Relaxed structures: PdZnIn4

Films of PdZnIn4 with (101) faces were cut to different thicknesses. Each has the bulk's composition, and bare surfaces. Indices refer to the conventional cell of the ordered crystal (P4/mmm). On the cubic axes of the simpler crystal in which Zn and Pd aren't told apart, (101) is of the type {111}. The in-plane lattice was held at the bulk's, and all atoms relaxed.

The (101) surface of PdZnIn4 (P4/mmm), 3.7 Å film, relaxed in r2SCAN:
6
Lattice="7.9271 0 0 0 4.5476 0 0 0 14.889" pbc="T T F"
In 4.036 2.274 6.623
In 7.892 0 6.74
Pd 5.298 0 7.444
Zn 1.334 2.274 7.444
In 2.703 0 8.149
In 6.559 2.274 8.266

The (101) surface of PdZnIn4 (P4/mmm), 3.7 Å film, relaxed in PBEsol:
6
Lattice="7.8762 0 0 0 4.5225 0 0 0 14.889" pbc="T T F"
In 4.012 2.261 6.619
In 7.84 0 6.732
Pd 5.264 0 7.444
Zn 1.325 2.261 7.444
In 2.687 0 8.157
In 6.515 2.261 8.27

The (101) surface of PdZnIn4 (P4/mmm), 7.4 Å film, relaxed in r2SCAN:
12
Lattice="7.9271 0 0 0 4.5476 0 0 0 18.5913" pbc="T T F"
In 7.86 0 6.488
In 4.151 2.274 6.572
Zn 1.362 2.274 7.212
Pd 5.349 0 7.517
In 2.701 0 8.329
In 6.657 2.274 8.472
In 1.309 2.274 10.119
In 5.265 0 10.263
Pd 2.616 0 11.074
Zn 6.603 2.274 11.379
In 3.814 2.274 12.02
In 0.105 0 12.103

The (101) surface of PdZnIn4 (P4/mmm), 7.4 Å film, relaxed in PBEsol:
12
Lattice="7.8762 0 0 0 4.5225 0 0 0 18.5913" pbc="T T F"
In 7.805 0 6.51
In 4.132 2.261 6.585
Zn 1.356 2.261 7.194
Pd 5.314 0 7.529
In 2.681 0 8.33
In 6.612 2.261 8.494
In 1.302 2.261 10.097
In 5.234 0 10.261
Pd 2.601 0 11.062
Zn 6.559 2.261 11.398
In 3.782 2.261 12.006
In 0.11 0 12.081

The (101) surface of PdZnIn4 (P4/mmm), 11.1 Å film, relaxed in r2SCAN:
18
Lattice="7.9271 0 0 0 4.5476 0 0 0 22.2937" pbc="T T F"
In 7.878 0 6.452
In 4.103 2.274 6.542
Zn 1.361 2.274 7.248
Pd 5.329 0 7.449
In 2.689 0 8.308
In 6.667 2.274 8.347
In 5.251 0 10.171
In 1.38 2.274 10.159
Pd 2.668 0 11.147
Zn 6.632 2.274 11.147
In 0.085 0 12.123
In 3.956 2.274 12.135
In 6.596 2.274 13.947
In 2.647 0 13.985
Pd 0.007 0 14.844
Zn 3.975 2.274 15.046
In 5.385 0 15.842
In 1.234 2.274 15.751

The (101) surface of PdZnIn4 (P4/mmm), 11.1 Å film, relaxed in PBEsol:
18
Lattice="7.8762 0 0 0 4.5225 0 0 0 22.2937" pbc="T T F"
In 7.831 0 6.487
In 4.088 2.261 6.575
Zn 1.362 2.261 7.241
Pd 5.301 0 7.476
In 2.676 0 8.331
In 6.632 2.261 8.368
In 5.22 0 10.187
In 1.378 2.261 10.154
Pd 2.651 0 11.147
Zn 6.589 2.261 11.147
In 0.082 0 12.107
In 3.924 2.261 12.14
In 6.546 2.261 13.926
In 2.626 0 13.963
Pd 0.001 0 14.818
Zn 3.94 2.261 15.053
In 1.214 2.261 15.719
In 5.347 0 15.807

The (101) surface of PdZnIn4 (P4/mmm), 14.8 Å film, relaxed in r2SCAN:
24
Lattice="7.9271 0 0 0 4.5476 0 0 0 25.9961" pbc="T T F"
In 7.86 0 6.536
In 4.092 2.274 6.559
Zn 1.352 2.274 7.225
Pd 5.31 0 7.502
In 2.672 0 8.313
In 6.652 2.274 8.36
In 1.349 2.274 10.12
In 5.246 0 10.211
Pd 2.628 0 11.13
Zn 6.62 2.274 11.181
In 3.93 2.274 12.027
In 0.054 0 12.079
In 2.653 0 13.917
In 6.704 2.274 13.969
Zn 4.013 2.274 14.815
Pd 0.079 0 14.867
In 5.387 0 15.785
In 1.358 2.274 15.876
In 3.982 2.274 17.636
In 0.035 0 17.683
Pd 5.324 0 18.494
Zn 1.354 2.274 18.771
In 6.542 2.274 19.437
In 2.774 0 19.46

The (101) surface of PdZnIn4 (P4/mmm), 14.8 Å film, relaxed in PBEsol:
24
Lattice="7.8762 0 0 0 4.5225 0 0 0 25.9961" pbc="T T F"
In 7.806 0 6.538
In 4.084 2.261 6.586
Zn 1.355 2.261 7.213
Pd 5.284 0 7.522
In 2.657 0 8.337
In 6.622 2.261 8.389
In 1.344 2.261 10.121
In 5.218 0 10.222
Pd 2.611 0 11.129
Zn 6.582 2.261 11.19
In 3.903 2.261 12.028
In 0.056 0 12.088
In 2.633 0 13.908
In 6.662 2.261 13.968
Zn 3.983 2.261 14.806
Pd 0.078 0 14.867
In 5.347 0 15.774
In 1.345 2.261 15.875
In 3.943 2.261 17.607
In 0.032 0 17.659
Pd 5.281 0 18.475
Zn 1.334 2.261 18.783
In 6.481 2.261 19.41
In 2.759 0 19.458
